Relaxed structures: Fm-3m Ag(111) on R-3m Sr3V2O8(0001)

4 cells of Ag(111) on 1 of Sr3V2O8(0001), with [01-1] along [1-210]; the film is strained by −3.4% and −3.4% in the plane and +2.8% along its normal. The learned potential PET-MAD placed the film on the substrate, for up to three pairs of terminations. DFT then relaxed up to 6 Å on each side of the interface, with the rest of the substrate held and the rest of the film rigid, and the same atoms of each slab alone.

The interface (Ag20O24Sr9V6), relaxed in r2SCAN+rVV10:
59
Lattice="5.5787 0 0 -2.7894 4.8313 0 0 0 44.8" pbc="T T F"
Sr 5.482 0.011 7.025
O 2.416 0.122 7.267
O 4.235 2.178 7.455
O 1.511 2.726 7.655
V 2.739 1.606 8.038
O -2.598 4.674 9.305
Sr -0.165 3.414 9.443
O 2.885 1.289 9.711
V 5.573 0.002 10.984
O -0.07 1.635 11.478
O 1.397 3.991 11.515
O -1.423 4.078 11.65
Sr 2.789 1.61 12.123
Sr 0 3.221 13.543
O 1.395 0.806 14.141
O 4.183 0.806 14.141
O 2.789 3.22 14.141
V 0 0 14.726
O 0 3.221 15.953
Sr 2.789 1.61 16.189
O 0 0 16.425
V 0 3.221 17.652
O 2.789 0.001 18.237
O 1.395 2.415 18.237
O 4.183 2.415 18.237
Sr 0 0 18.835
Sr 2.789 1.61 20.255
O 1.315 4.061 20.708
O 0.078 1.588 20.865
O -1.471 3.94 20.893
V -0.002 3.216 21.378
O 3.156 1.57 22.703
Sr 2.531 4.755 22.919
O 0.257 3.341 23.049
V 2.749 1.559 24.369
O 1.179 0.987 24.69
O 2.901 3.143 24.977
O 3.898 0.589 25.195
Sr -0.085 3.12 25.321
Ag 4.052 0.681 27.835
Ag 1.258 0.685 28.044
Ag 2.666 3.108 27.97
Ag -0.128 3.098 28.328
Ag 2.713 1.492 30.405
Ag -0.089 1.473 30.54
Ag 1.325 3.921 30.515
Ag -1.5 3.918 30.554
Ag 1.32 2.293 32.906
Ag 4.11 2.293 32.906
Ag -0.074 4.708 32.906
Ag 2.715 4.708 32.906
Ag 1.325 0.682 35.317
Ag 4.114 0.682 35.317
Ag -0.07 3.097 35.317
Ag 2.72 3.097 35.317
Ag -0.071 1.488 37.755
Ag 2.719 1.488 37.755
Ag -1.465 3.903 37.755
Ag 1.324 3.903 37.755

The strained slab of Fm-3m Ag(111) alone (Ag20), relaxed in r2SCAN+rVV10:
20
Lattice="5.5787 0 0 -2.7894 4.8313 0 0 0 23.04" pbc="T T F"
Ag 1.306 0.682 6.672
Ag 4.094 0.681 6.67
Ag -0.089 3.096 6.67
Ag 2.701 3.098 6.673
Ag -0.087 1.491 9.109
Ag 2.702 1.491 9.111
Ag -1.482 3.906 9.11
Ag 1.307 3.907 9.109
Ag 1.304 2.298 11.521
Ag 4.093 2.298 11.521
Ag -0.091 4.713 11.521
Ag 2.698 4.713 11.521
Ag 1.308 0.686 13.932
Ag 4.098 0.686 13.932
Ag -0.087 3.102 13.932
Ag 2.703 3.102 13.932
Ag -0.087 1.492 16.37
Ag 2.702 1.492 16.37
Ag -1.482 3.908 16.37
Ag 1.307 3.908 16.37
